Relaxed point defects in CsKSn2O3 (R-3m)

Each is one defect in a periodic cell, named by the atoms that it adds and removes. Nearby atoms may have rearranged, and its site needn't be the most stable one. Unless it was free, the lattice is the bulk crystal's, which may come from another functional.

One O vacancy (Cs8K8O23Sn16, charge +2), loosely relaxed in r2SCAN+rVV10:
55
Lattice="-6.1694 3.5619 9.8542 -6.1694 -3.5619 -9.8542 0 -7.1238 9.8542" pbc="T T T"
Sn -6.175 -3.568 -5.955
O -7.708 -4.448 -4.9
Cs -9.249 -1.784 -4.853
K -6.1 -3.579 -2.516
Sn -6.166 -7.126 -1.014
Sn -3.08 -1.793 -1.039
Sn -9.27 -1.696 -0.921
O -7.715 -2.653 -0.128
O -7.703 -8.01 0.006
O -6.168 -5.344 0.007
Cs -3.085 -5.343 0.012
O -4.637 -2.679 -0.009
O -1.546 -2.68 0.018
O -3.084 0 -0.002
Cs -0.091 0.001 0.009
O -4.624 -8.036 0.111
Sn -6.179 -3.554 1.013
K -6.239 -7.104 2.51
K -3.089 -1.76 2.484
K -9.258 -1.923 2.67
Sn -9.252 -5.354 3.874
Sn -3.065 -5.352 3.901
Sn -6.172 0.006 3.882
O -6.168 -8.904 4.922
O -10.784 -6.233 4.935
O -7.72 -6.232 4.93
O -4.629 -6.238 4.897
O -9.253 -3.563 4.927
Cs -6.163 -3.564 4.91
O -3.084 -3.563 4.923
Cs -0.005 -3.564 4.941
O -10.786 -0.893 4.922
O -7.722 -0.893 4.914
O -4.627 -0.89 4.898
O -6.168 1.78 4.927
O -1.541 -6.235 4.959
Sn -3.101 -1.777 5.949
Sn -6.162 -7.119 5.952
Sn -9.253 -1.77 5.978
K -9.251 -5.2 7.186
K -6.238 -0.018 7.335
K -3.082 -5.366 7.367
Sn -6.16 -3.55 8.823
Cs -6.065 -7.125 9.842
O -4.628 -4.443 9.836
Cs -3.078 -1.783 9.842
O -4.62 0.893 9.776
O -7.723 -4.462 9.912
O -6.171 -1.783 9.862
Sn -9.241 -5.421 10.774
Sn -3.093 -5.332 10.89
Sn -6.18 -0.007 10.883
K -6.097 -3.542 12.37
Cs -9.257 -5.342 14.706
Sn -6.163 -3.569 15.824

One Cs vacancy (Cs7K8O24Sn16, charge -1), loosely relaxed in r2SCAN+rVV10:
55
Lattice="-6.1694 3.5619 9.8542 -6.1694 -3.5619 -9.8542 0 -7.1238 9.8542" pbc="T T T"
Sn -6.16 -3.568 -6.056
K -6.166 -3.563 -2.519
Sn -6.163 -7.218 -1.075
Sn -9.324 -1.743 -1.067
Sn -2.996 -1.742 -1.072
O -4.625 -2.667 -0.15
O -6.168 -5.346 -0.144
O -7.712 -2.663 -0.118
O -7.733 -7.968 -0.002
O -4.601 -7.963 0.006
Cs -9.248 -5.342 -0.007
O -10.769 -2.711 0.005
O -1.574 -2.713 0.022
Cs -6.161 0.001 0.001
Sn -6.163 -3.564 0.905
K -6.165 -7.186 2.395
K -9.3 -1.754 2.399
K -3.029 -1.749 2.388
Sn -9.262 -5.359 3.908
Sn -3.065 -5.357 3.904
Sn -6.164 0.014 3.909
O -1.548 -0.901 4.84
O -6.17 -8.918 4.88
O -7.707 -6.241 4.924
O -4.621 -6.246 4.92
O -9.251 -3.567 4.924
Cs -6.167 -3.569 4.921
O -3.084 -3.577 4.943
O -10.797 -0.898 4.872
O -7.714 -0.895 4.916
O -4.632 -0.902 4.929
Cs -9.254 1.774 4.921
Cs -3.082 1.776 4.92
O -10.795 -6.244 4.971
O -1.537 -6.246 4.966
O -6.168 1.772 4.996
Sn -6.168 -7.145 5.943
Sn -9.269 -1.776 5.942
Sn -3.067 -1.773 5.939
K -3.033 -5.374 7.444
K -9.303 -5.376 7.451
K -6.165 0.053 7.453
Sn -6.164 -3.573 8.933
O -9.203 -7.118 9.838
O -3.133 -7.117 9.83
Cs -9.248 -1.784 9.851
O -7.711 -4.456 9.984
O -4.621 -4.453 9.982
O -6.167 -1.775 9.956
Sn -9.331 -5.387 10.918
Sn -3.008 -5.388 10.912
Sn -6.168 0.08 10.918
K -6.167 -3.567 12.363
Cs -6.166 -0.006 14.782
Sn -6.171 -3.56 15.903

One Sn vacancy (Cs8K8O24Sn15, charge -2), loosely relaxed in r2SCAN+rVV10:
55
Lattice="-6.1694 3.5619 9.8542 -6.1694 -3.5619 -9.8542 0 -7.1238 9.8542" pbc="T T T"
Cs -6.164 -3.567 -9.407
Cs -6.179 -6.9 -4.979
Cs -9.061 -1.897 -5.031
Cs -3.286 -1.89 -4.98
K -6.158 -3.58 -3.232
Sn -9.241 -1.79 -1.051
Sn -6.137 -7.129 -1.004
Sn -3.078 -1.811 -1.009
Cs -9.228 -5.339 -0.031
Cs -3.098 -5.335 -0.01
Cs -6.161 -0.023 -0.036
O -4.648 -8.031 0.101
O -6.168 -5.384 0.091
O -7.745 -2.643 0.075
O -4.575 -2.636 0.147
O -1.529 -2.643 0.067
Sn -6.182 -3.56 1.053
K -6.154 -7.167 2.6
K -9.271 -1.778 2.588
K -3.053 -1.788 2.606
Sn -9.356 -5.382 3.875
Sn -3.007 -5.384 3.888
Sn -6.185 0.109 3.882
O -7.721 -6.185 4.765
O -4.615 -6.18 4.837
O -4.687 -0.916 4.782
O -9.204 -3.622 4.879
Cs -6.179 -3.557 4.866
O -3.135 -3.621 4.886
O -10.588 -1.018 4.917
O -7.648 -0.91 4.853
O -6.169 -8.65 5.031
O -1.538 -6.251 5.047
O -1.765 -1.027 5.003
O -10.793 -6.248 5.083
O -6.163 1.775 5.106
Sn -6.196 -6.937 5.977
Sn -9.15 -1.84 5.964
Sn -3.251 -1.843 5.979
K -9.248 -5.336 7.335
K -3.087 -5.344 7.332
K -6.174 -0.011 7.339
Sn -6.177 -3.553 8.748
O -9.281 -7.113 9.813
O -3.054 -7.11 9.804
O -4.621 -4.456 9.759
O -1.537 -4.474 9.832
O -7.714 -4.444 9.803
O -6.177 -1.787 9.823
O -4.644 0.905 9.822
Sn -3.118 -5.329 10.839
Sn -9.204 -5.35 10.879
Sn -6.146 -0.032 10.881
K -6.179 -3.552 12.408
Sn -6.178 -3.557 15.962

One Sn vacancy (Cs8K8O24Sn15, charge -1, atomic moments summing to 0.7 μB), loosely relaxed in r2SCAN+rVV10:
55
Lattice="-6.1694 3.5619 9.8542 -6.1694 -3.5619 -9.8542 0 -7.1238 9.8542" pbc="T T T"
Cs -6.167 -3.566 -9.427
Cs -6.178 -6.892 -4.983
Cs -9.056 -1.894 -5.03
Cs -3.297 -1.894 -4.99
K -6.157 -3.587 -3.141
Sn -6.134 -7.136 -0.994
Sn -9.251 -1.785 -1.03
Sn -3.071 -1.814 -0.998
Cs -9.225 -5.336 -0.035
Cs -3.101 -5.334 -0.003
Cs -6.162 -0.028 -0.039
O -4.65 -8.027 0.127
O -6.173 -5.382 0.077
O -7.752 -2.637 0.089
O -4.58 -2.633 0.136
O -1.53 -2.644 0.091
Sn -6.18 -3.562 1.043
K -6.161 -7.172 2.586
K -9.278 -1.774 2.595
K -3.046 -1.778 2.59
Sn -9.355 -5.37 3.883
Sn -3.009 -5.378 3.89
Sn -6.192 0.101 3.882
O -7.723 -6.189 4.762
O -4.61 -6.18 4.833
Cs -6.184 -3.553 4.832
O -4.682 -0.913 4.773
O -9.206 -3.626 4.907
O -3.132 -3.623 4.892
O -7.646 -0.909 4.871
O -1.529 -6.255 4.998
O -10.585 -1.022 4.995
O -6.172 -8.662 5.102
O -10.79 -6.257 5.057
O -1.761 -1.02 5.07
O -6.156 1.771 5.079
Sn -6.192 -6.913 5.958
Sn -9.121 -1.855 5.987
Sn -3.275 -1.857 5.969
K -3.059 -5.357 7.339
K -9.278 -5.347 7.341
K -6.181 0.023 7.348
Sn -6.173 -3.554 8.719
O -4.624 -4.453 9.729
O -9.289 -7.106 9.821
O -3.055 -7.109 9.798
O -1.537 -4.472 9.837
O -7.714 -4.443 9.752
O -6.173 -1.79 9.778
O -4.651 0.909 9.842
Sn -3.129 -5.326 10.82
Sn -9.182 -5.337 10.867
Sn -6.146 -0.058 10.872
K -6.169 -3.555 12.37
Sn -6.177 -3.56 15.922

One interstitial O atom (Cs8K8O25Sn16, charge -2), loosely relaxed in r2SCAN+rVV10:
57
Lattice="-6.1694 3.5619 9.8542 -6.1694 -3.5619 -9.8542 0 -7.1238 9.8542" pbc="T T T"
Sn -6.127 -3.668 -5.957
O -6.211 -1.86 -4.945
O -4.639 -4.527 -4.84
K -5.913 -3.553 -2.469
O -3.08 -3.572 -2.423
Sn -3.087 -1.821 -1.167
Sn -6.136 -7.121 -0.958
Sn -9.206 -1.789 -0.962
O -6.229 -5.194 -0.231
Cs -9.261 -5.26 -0.028
O -4.652 -2.57 0.02
O -1.535 -2.595 0.012
O -7.71 -7.886 0.125
Cs -3.089 -5.268 0.065
O -10.795 -2.527 0.139
O -4.664 -7.862 0.296
O -7.758 -2.486 0.345
Sn -6.135 -3.556 1.049
K -3.09 -1.688 2.336
K -6.177 -7.196 2.541
K -9.256 -1.887 2.674
Sn -9.199 -5.559 3.789
Sn -6.204 -0.028 3.944
Sn -3.086 -5.271 3.985
O -9.283 -3.75 4.615
O -4.594 -1.094 4.681
O -4.665 -6.328 4.795
O -1.559 -1.055 4.794
Cs -9.254 1.711 4.943
Cs -12.237 -3.635 5.006
Cs -6.268 -3.631 4.987
O -7.7 -0.989 4.976
Cs -3.081 1.68 5.035
O -7.738 -6.331 5.093
O -6.119 1.626 5.196
O -3.054 -3.766 5.405
Sn -6.118 -7.21 5.978
Sn -3.112 -1.781 5.956
Sn -9.246 -1.728 6.188
K -9.267 -5.268 7.201
K -6.413 -0.001 7.477
K -3.083 -5.427 7.646
Sn -6.21 -3.501 8.878
O -9.288 -6.933 9.464
Cs -0.083 -7.059 9.833
O -4.614 -4.371 9.825
Cs -6.095 -7.064 9.871
O -6.138 -1.702 9.897
O -7.685 -4.355 10.049
O -3.063 -6.98 10.186
Sn -9.253 -5.416 10.871
Sn -6.197 0.089 10.945
Sn -3.121 -5.181 11.061
K -6.159 -3.523 12.317
O -7.682 -2.829 14.571
O -4.642 -2.827 14.701
Sn -6.201 -3.58 15.807

One interstitial O atom (Cs8K8O25Sn16, charge -1, atomic moments summing to 0.7 μB), relaxed in r2SCAN+rVV10:
57
Lattice="-6.1694 3.5619 9.8542 -6.1694 -3.5619 -9.8542 0 -7.1238 9.8542" pbc="T T T"
Sn -6.136 -3.617 -5.96
Cs -9.243 -1.827 -4.855
O -6.194 -1.827 -4.916
K -5.945 -3.573 -2.464
O -3.079 -3.552 -2.423
Sn -3.096 -1.864 -1.076
Sn -6.16 -7.142 -0.958
Sn -9.228 -1.82 -0.965
O -6.226 -5.236 -0.178
Cs -9.267 -5.309 -0.001
Cs -3.098 -5.304 0.044
O -7.717 -7.948 0.129
O -10.799 -2.588 0.14
O -4.653 -2.597 0.06
O -1.542 -2.614 0.05
O -4.669 -7.909 0.25
O -7.765 -2.544 0.308
Sn -6.158 -3.583 1.074
K -3.079 -1.704 2.381
K -6.179 -7.175 2.536
K -9.268 -1.859 2.619
Sn -9.198 -5.4 3.907
Sn -3.076 -5.285 3.946
Sn -6.185 -0.001 3.922
O -4.584 -1.033 4.709
O -4.644 -6.296 4.836
O -1.554 -0.991 4.817
O -9.285 -3.624 4.896
O -7.697 -0.975 4.931
Cs -12.303 -3.601 5.015
Cs -6.191 -3.599 4.981
O -10.806 -0.956 4.974
Cs -9.241 1.73 4.952
O -7.735 -6.281 5.094
O -6.119 1.658 5.167
O -3.056 -3.703 5.279
Sn -6.115 -7.175 5.994
Sn -3.102 -1.755 5.958
Sn -9.242 -1.72 6.084
K -9.252 -5.284 7.34
K -3.094 -5.399 7.516
K -6.38 -0.003 7.461
Sn -6.211 -3.528 8.861
O -9.287 -6.996 9.575
Cs -0.032 -7.099 9.836
O -4.612 -4.414 9.807
Cs -6.155 -7.098 9.871
O -3.062 -7.078 9.924
O -6.152 -1.743 9.897
O -7.7 -4.396 10.002
Sn -9.26 -5.41 10.905
Sn -3.129 -5.314 10.945
Sn -6.197 0.038 10.953
K -6.162 -3.522 12.313
O -7.674 -2.79 14.613
O -4.63 -2.754 14.701
Sn -6.173 -3.562 15.807

One interstitial Cs atom (Cs9K8O24Sn16, charge +1), relaxed in r2SCAN+rVV10:
57
Lattice="-6.1694 3.5619 9.8542 -6.1694 -3.5619 -9.8542 0 -7.1238 9.8542" pbc="T T T"
Sn -5.917 -3.568 -5.931
O -7.494 -4.568 -4.968
Cs -9.085 -1.857 -4.902
O -5.992 -1.913 -4.726
K -6.115 -3.631 -2.573
Sn -9.547 -1.607 -1.167
Sn -6.261 -6.987 -1.012
Sn -3.181 -1.743 -0.933
O -7.912 -2.775 -0.718
O -4.905 -2.661 -0.217
Cs -3.223 -5.394 -0.128
O -4.792 -8.028 0.027
O -9.349 -0.042 0.184
O -6.307 -5.347 0.261
O -1.845 -2.548 0.468
Sn -6.648 -3.378 0.745
K -9.359 -1.787 2.43
K -6.148 -7.116 2.46
Cs -3.929 -3.237 2.455
K -2.424 -0.668 2.452
Sn -9.146 -5.411 3.834
Sn -6.082 -0.093 3.825
Sn -2.676 -5.666 4.155
O -4.349 -1.085 4.438
O -4.539 -6.357 4.676
O -7.614 -6.391 4.838
O -10.561 -1.006 4.805
Cs -12.191 -3.661 5.004
O -9.133 -3.715 5.036
O -5.998 1.625 4.981
O -2.921 -3.799 5.114
Cs -6.125 -3.709 5.053
O -7.459 -1.042 5.051
Cs -9.068 1.631 5.068
O -1.51 -6.456 5.61
Sn -2.984 -1.848 5.832
Sn -6.005 -7.142 5.913
Sn -9.11 -1.882 5.969
K -9.269 -5.337 7.402
K -6.184 -0.036 7.382
K -3.16 -5.339 7.473
Sn -6.336 -3.499 8.807
O -1.732 -4.381 9.622
O -6.414 -1.657 9.743
Cs -3.299 -1.7 9.693
O -4.852 0.95 9.749
Cs -6.324 -7.049 9.758
Cs -0.145 -7.027 9.792
O -7.891 -4.437 9.772
O -3.285 -7.012 9.876
O -4.83 -4.322 9.938
Sn -3.204 -5.141 10.826
Sn -9.377 -5.301 10.938
Sn -6.278 0.03 10.939
K -6.116 -3.669 12.329
O -4.598 -2.778 14.576
Sn -5.858 -3.734 15.921

One interstitial K atom (Cs8K9O24Sn16, charge +1), relaxed in r2SCAN+rVV10:
57
Lattice="-6.1694 3.5619 9.8542 -6.1694 -3.5619 -9.8542 0 -7.1238 9.8542" pbc="T T T"
Sn -5.922 -3.533 -5.854
O -7.513 -4.551 -4.94
Cs -9.11 -1.837 -4.927
O -5.999 -1.929 -4.579
K -6.178 -3.631 -2.451
Sn -6.213 -7.037 -1.053
Sn -9.482 -1.626 -1.1
Sn -3.152 -1.798 -0.862
O -7.888 -2.745 -0.425
Cs -3.241 -5.36 -0.011
O -4.841 -2.688 -0.04
O -4.811 -8.047 0.097
O -6.351 -5.382 0.189
O -9.372 -0.052 0.244
O -1.846 -2.567 0.578
Sn -6.545 -3.474 0.912
K -3.829 -3.039 2.435
K -6.114 -7.09 2.453
K -9.327 -1.79 2.466
K -2.416 -0.661 2.454
Sn -9.16 -5.387 3.822
Sn -6.119 -0.06 3.817
Sn -2.835 -5.609 3.958
O -4.362 -1.084 4.312
O -7.583 -6.402 4.707
O -4.522 -6.393 4.815
O -10.568 -1.011 4.843
Cs -6.085 -3.694 4.914
O -2.961 -3.736 4.897
Cs -12.213 -3.655 4.966
O -7.462 -1.045 5.047
O -5.972 1.61 5.042
O -9.112 -3.715 5.054
Cs -9.08 1.656 5.113
Sn -3.044 -1.846 5.747
Sn -6.087 -7.118 5.955
Sn -9.1 -1.885 5.999
K -3.12 -5.413 7.318
K -9.291 -5.333 7.383
K -6.179 -0.046 7.38
Sn -6.338 -3.502 8.772
O -1.75 -4.415 9.446
Cs -3.283 -1.717 9.631
O -7.901 -4.453 9.717
O -4.867 0.942 9.705
Cs -6.308 -7.078 9.793
Cs -0.121 -7.048 9.833
O -6.421 -1.682 9.765
O -3.267 -7.031 9.853
O -4.836 -4.345 9.904
Sn -3.167 -5.136 10.742
Sn -9.343 -5.293 10.95
Sn -6.243 0.005 10.95
K -6.106 -3.613 12.321
O -4.539 -2.79 14.647
O -7.629 -2.84 15.071
Sn -5.935 -3.688 15.877

One interstitial Sn atom (Cs8K8O24Sn17, charge +2), loosely relaxed in r2SCAN+rVV10:
57
Lattice="-6.1694 3.5619 9.8542 -6.1694 -3.5619 -9.8542 0 -7.1238 9.8542" pbc="T T T"
Sn -6.117 -3.449 -5.94
O -7.623 -4.432 -4.843
Cs -9.154 -1.772 -4.829
O -6.025 -1.849 -4.642
K -6.351 -3.598 -2.487
Sn -9.455 -1.71 -1.052
Sn -6.183 -7.13 -1.036
Sn -3.203 -1.825 -0.621
O -6.196 -5.226 -0.165
O -7.82 -2.657 -0.172
O -9.383 -0.015 0.094
O -4.747 -7.975 0.2
O -4.701 -2.465 0.733
O -2.011 -2.846 0.872
Sn -6.567 -3.652 1.09
Sn -3.575 -3.863 1.995
K -9.301 -1.736 2.358
K -6.061 -7.036 2.465
K -2.918 -0.857 2.65
Sn -9.179 -5.466 3.716
Sn -6.071 0.032 3.849
Sn -2.683 -5.829 4.014
O -2.994 -3.421 3.994
O -9.165 -3.616 4.609
O -10.684 -0.934 4.593
O -7.624 -6.292 4.841
O -4.496 -6.244 4.821
O -7.61 -0.931 4.786
Cs -12.243 -3.594 4.905
Cs -6.105 -3.608 4.867
O -4.534 -0.848 4.976
Cs -9.166 1.647 5.288
O -1.509 -6.152 5.639
Sn -3.012 -2.037 5.667
Sn -9.206 -1.869 5.675
Sn -6.061 -7.059 5.956
K -9.178 -5.415 7.253
K -6.052 -0.094 7.263
K -3.169 -5.405 7.575
Sn -6.189 -3.624 8.75
Cs -9.275 -2.032 9.168
Cs -3.199 -1.752 9.505
O -7.838 -4.507 9.623
O -6.358 -1.726 9.608
O -1.669 -4.341 9.747
O -4.888 0.915 9.788
Cs -6.29 -7.111 9.857
Cs -0.096 -7.082 9.933
O -3.116 -7.043 9.921
O -4.738 -4.385 9.991
Sn -9.264 -5.306 10.918
Sn -3.107 -5.17 10.934
Sn -6.153 -0.208 10.967
K -6.03 -3.719 12.344
O -4.595 -2.686 14.668
O -6.179 -5.329 14.787
Sn -5.933 -3.625 15.944

One interstitial Sn atom (Cs8K8O24Sn17, charge +1, atomic moments summing to 0.5 μB), loosely relaxed in r2SCAN+rVV10:
57
Lattice="-6.1694 3.5619 9.8542 -6.1694 -3.5619 -9.8542 0 -7.1238 9.8542" pbc="T T T"
Sn -6.169 -3.53 -6.027
O -7.678 -4.433 -4.864
Cs -9.239 -1.791 -4.882
Cs -3.073 -1.996 -4.516
K -6.316 -3.56 -2.549
Sn -9.314 -1.741 -1.105
Sn -6.186 -7.169 -1.04
Sn -3.122 -1.779 -0.654
O -6.135 -5.216 -0.35
O -7.698 -2.607 -0.111
O -7.762 -7.861 0.083
Cs -6.22 0.014 0.069
O -4.69 -7.929 0.168
O -4.531 -2.563 0.666
O -1.75 -2.587 0.707
Sn -6.349 -3.706 1.042
Sn -3.159 -3.997 2.018
K -9.305 -1.733 2.237
K -6.125 -7.155 2.496
K -3.078 -0.938 2.613
Sn -9.223 -5.53 3.694
Sn -6.187 -0.034 3.88
O -3.06 -3.505 4.138
Sn -3.041 -5.922 4.222
O -9.206 -3.568 4.28
O -10.731 -0.922 4.638
Cs -6.127 -3.653 4.831
O -6.063 -8.895 4.901
O -7.682 -6.222 4.922
O -7.653 -0.933 4.995
O -4.587 -0.848 4.965
O -4.589 -6.173 5.511
O -1.533 -6.164 5.557
Sn -9.291 -2.024 5.612
Sn -3.065 -2.021 5.693
Sn -6.283 -7.199 6.079
K -9.229 -5.454 7.337
K -6.065 -0.038 7.287
K -3.097 -5.352 7.653
Sn -6.17 -3.612 8.77
Cs -9.271 -1.992 9.091
O -6.3 -1.675 9.512
Cs -3.127 -1.728 9.584
O -9.315 -7.068 9.744
O -7.768 -4.417 9.804
O -4.751 0.959 9.765
Cs -0.036 -7.095 9.879
O -3.126 -6.983 9.917
O -4.695 -4.308 10.023
Sn -9.266 -5.331 10.899
Sn -6.089 -0.168 10.901
Sn -3.114 -5.16 10.995
K -6.211 -3.614 12.326
O -6.229 -5.322 14.676
O -4.625 -2.652 14.741
Cs -6.18 -0.082 14.689
Sn -6.001 -3.658 15.904

O in place of one Cs atom (Cs7K8O25Sn16, charge -1), loosely relaxed in r2SCAN+rVV10:
56
Lattice="-6.1694 3.5619 9.8542 -6.1694 -3.5619 -9.8542 0 -7.1238 9.8542" pbc="T T T"
Sn -6.263 -3.485 -6.041
O -4.658 -4.339 -5.03
O -7.73 -4.347 -4.82
K -6.18 -3.603 -2.581
Sn -9.229 -1.704 -1.191
Sn -3.179 -1.74 -1.149
Sn -6.242 -7.249 -1.01
O -7.592 -2.661 -0.369
O -6.099 -5.334 -0.153
O -10.654 -2.784 -0.13
Cs -9.199 -5.355 -0.032
Cs -3.114 -5.353 0.012
O -4.509 -2.647 0.168
O -7.634 -7.938 0.34
Sn -6.221 -3.554 0.91
K -9.734 -1.759 2.375
K -2.891 -1.755 2.449
K -6.208 -7.145 2.518
Sn -6.291 0.048 3.844
Sn -9.363 -5.326 3.872
Sn -3.187 -5.319 3.959
O -9.271 -3.436 4.678
O -4.642 -0.814 4.736
O -7.726 -6.124 4.847
Cs -3.156 -8.853 4.874
O -6.188 -8.782 4.888
O -1.568 -6.175 4.913
Cs -6.237 -3.496 4.932
O -3.127 -3.489 4.891
Cs -0.065 -3.52 4.991
O -10.806 -6.156 5.126
O -7.711 -0.792 5.102
O -4.632 -6.142 5.192
Sn -9.356 -1.758 5.89
Sn -3.183 -1.698 5.912
Sn -6.289 -7.073 6.009
K -6.098 0.145 7.139
K -9.34 -5.381 7.396
K -3.075 -5.351 7.408
Sn -6.213 -3.452 9.013
O -7.678 0.705 9.261
O -10.663 -4.416 9.619
O -2.989 -7.115 9.735
O -4.528 -4.444 9.65
O -9.154 -7.136 9.806
Cs -6.139 -7.1 9.882
O -7.626 -4.459 10.134
O -6.123 -1.807 10.372
Sn -6.212 0.196 10.491
Sn -9.369 -5.393 10.867
Sn -3.091 -5.406 10.872
O -6.417 0.941 12.235
K -6.265 -3.52 12.477
O -6.183 -5.272 14.737
Cs -3.131 -5.281 14.669
Sn -6.247 -3.529 15.894

O in place of one Cs atom (Cs7K8O25Sn16, charge -3), loosely relaxed in r2SCAN+rVV10:
56
Lattice="-6.1694 3.5619 9.8542 -6.1694 -3.5619 -9.8542 0 -7.1238 9.8542" pbc="T T T"
Sn -6.225 -3.652 -6.196
O -6.183 -1.662 -4.576
K -6.208 -3.548 -2.653
Sn -6.221 -7.174 -1.084
Sn -3.043 -1.789 -1.094
Sn -9.389 -1.679 -1.06
O -7.657 -2.661 -0.419
O -6.096 -5.305 -0.192
Cs -6.164 -0.009 0.015
O -10.719 -2.705 0.095
O -4.569 -2.602 0.103
O -9.162 -0.022 0.134
O -7.677 -7.898 0.167
Sn -6.26 -3.534 0.845
K -2.897 -1.777 2.392
K -9.557 -1.661 2.423
K -6.204 -7.298 2.531
O -0.081 -1.835 2.516
Sn -3.122 -5.349 3.891
Sn -9.348 -5.248 3.887
Sn -6.231 0.063 3.899
O -7.718 -6.236 4.629
Cs -6.211 -3.523 4.817
O -10.821 -0.89 4.83
O -4.66 -0.876 4.84
Cs -9.213 -8.891 4.866
Cs -3.236 -8.886 4.89
O -3.121 -3.541 4.88
Cs -0.045 -3.544 4.875
O -7.756 -0.895 4.905
O -1.58 -0.846 4.918
O -4.646 -6.169 4.99
O -1.59 -6.227 4.956
O -6.214 1.788 5.018
O -9.258 -3.615 5.163
Sn -3.128 -1.748 5.91
Sn -6.301 -6.948 6.023
Sn -9.328 -1.707 5.974
K -3.089 -5.335 7.334
K -9.325 -5.351 7.409
K -6.186 0.079 7.498
Sn -6.141 -3.769 8.744
O -6.176 -1.869 9.3
O -3.118 -7.014 9.53
O -10.707 -4.419 9.606
Cs -3.184 -1.765 9.842
O -7.698 0.926 9.808
Cs -9.148 -1.756 9.859
O -7.694 -4.463 10.013
O -4.602 -4.412 10.045
Sn -3.005 -5.456 10.859
Sn -9.37 -5.314 10.88
Sn -6.195 0.155 11.007
K -6.174 -3.453 12.214
O -4.648 -2.698 14.792
Sn -6.209 -3.537 15.879

O in place of one Cs atom (Cs7K8O25Sn16, charge -2, atomic moments summing to 0.7 μB), relaxed in r2SCAN+rVV10:
56
Lattice="-6.1694 3.5619 9.8542 -6.1694 -3.5619 -9.8542 0 -7.1238 9.8542" pbc="T T T"
Sn -6.23 -3.657 -6.135
O -6.169 -1.743 -4.793
K -6.203 -3.559 -2.644
Sn -6.215 -7.154 -1.089
Sn -3.083 -1.754 -1.12
Sn -9.35 -1.677 -1.12
O -7.647 -2.634 -0.4
O -6.115 -5.283 -0.17
Cs -9.27 -5.308 0.002
Cs -3.066 -5.293 0.019
O -10.71 -2.705 0.008
O -9.168 0.01 0.031
O -7.684 -7.896 0.134
O -4.571 -2.571 0.106
Sn -6.254 -3.5 0.865
K -2.918 -1.792 2.41
K -9.54 -1.654 2.386
K -6.202 -7.286 2.458
Sn -3.148 -5.375 3.909
Sn -9.357 -5.283 3.897
Sn -6.233 0.02 3.895
O -7.701 -6.257 4.615
O -10.819 -0.902 4.83
Cs -3.181 -8.909 4.872
O -1.57 -6.242 4.912
Cs -6.217 -3.557 4.865
O -3.12 -3.556 4.88
Cs -0.044 -3.554 4.859
O -7.747 -0.914 4.937
O -4.663 -0.894 4.863
O -1.574 -0.877 4.94
O -6.207 1.767 4.998
O -4.627 -6.207 5.068
O -9.256 -3.633 5.142
Sn -3.132 -1.774 5.929
Sn -6.304 -7.065 5.95
Sn -9.332 -1.741 5.975
K -3.063 -5.315 7.344
K -9.341 -5.357 7.412
K -6.184 0.04 7.429
Sn -6.155 -3.581 8.908
O -3.128 -6.992 9.518
O -10.716 -4.393 9.63
O -6.18 -1.715 9.733
O -7.71 0.917 9.72
Cs -6.17 -7.081 9.855
O -7.692 -4.405 10.048
O -4.621 -4.369 10.068
Sn -3.002 -5.441 10.85
Sn -9.375 -5.326 10.861
Sn -6.186 0.213 10.854
K -6.178 -3.509 12.348
O -6.233 1.678 12.295
Cs -3.085 -5.35 14.691
O -4.635 -2.719 14.848
Sn -6.225 -3.564 15.886

O in place of one K atom (Cs8K7O25Sn16, charge +1), loosely relaxed in r2SCAN+rVV10:
56
Lattice="-6.1694 3.5619 9.8542 -6.1694 -3.5619 -9.8542 0 -7.1238 9.8542" pbc="T T T"
Sn -6.044 -3.526 -6.088
Cs -9.152 -1.806 -4.784
Sn -6.281 -6.918 -1.137
Sn -3.206 -1.722 -1.008
Sn -9.176 -1.692 -0.934
O -7.694 -7.963 -0.082
O -1.568 -2.577 -0.053
Cs -3.143 -5.241 -0.045
O -6.218 -5.314 0.113
O -7.797 -2.517 0.341
O -4.604 -2.539 0.261
Sn -6.192 -3.527 1.089
K -6.232 -7.115 2.343
K -2.954 -1.713 2.29
K -9.238 -1.796 2.526
Sn -3.136 -5.517 3.85
Sn -9.11 -5.397 3.936
Sn -5.938 -0.162 4.158
O -3.117 -3.512 4.426
O -6.093 -8.788 4.615
O -1.576 -0.861 4.59
O -10.661 -0.912 4.712
O -10.737 -6.256 4.87
Cs -12.259 -3.599 4.898
O -9.201 -3.578 4.901
O -6.08 1.738 4.91
Cs -9.157 1.722 4.957
Cs -6.121 -3.623 5.112
O -7.606 -0.896 5.091
O -7.673 -6.215 5.17
O -4.512 -6.181 5.226
O -4.541 -0.912 5.634
Sn -2.843 -1.956 5.652
Sn -9.274 -1.799 5.946
Sn -6.094 -7.264 6.002
O -2.124 -2.727 7.27
K -9.281 -5.323 7.381
K -3.032 -5.294 7.434
K -6.237 0.072 7.516
Sn -6.249 -3.528 8.971
O -10.803 -4.365 9.636
Cs -0.03 -7.035 9.715
O -3.115 -7.018 9.802
Cs -3.139 -1.669 9.758
O -4.67 0.992 9.759
O -9.254 -7.001 9.88
O -6.205 -1.675 9.856
Cs -6.185 -7.03 10.033
O -4.66 -4.347 9.991
O -7.695 -4.344 10.195
Sn -3.041 -5.254 10.867
Sn -9.412 -5.217 10.874
Sn -6.182 0.122 10.855
K -6.084 -3.516 12.365
O -7.625 -2.66 14.672
Sn -6.114 -3.569 15.757
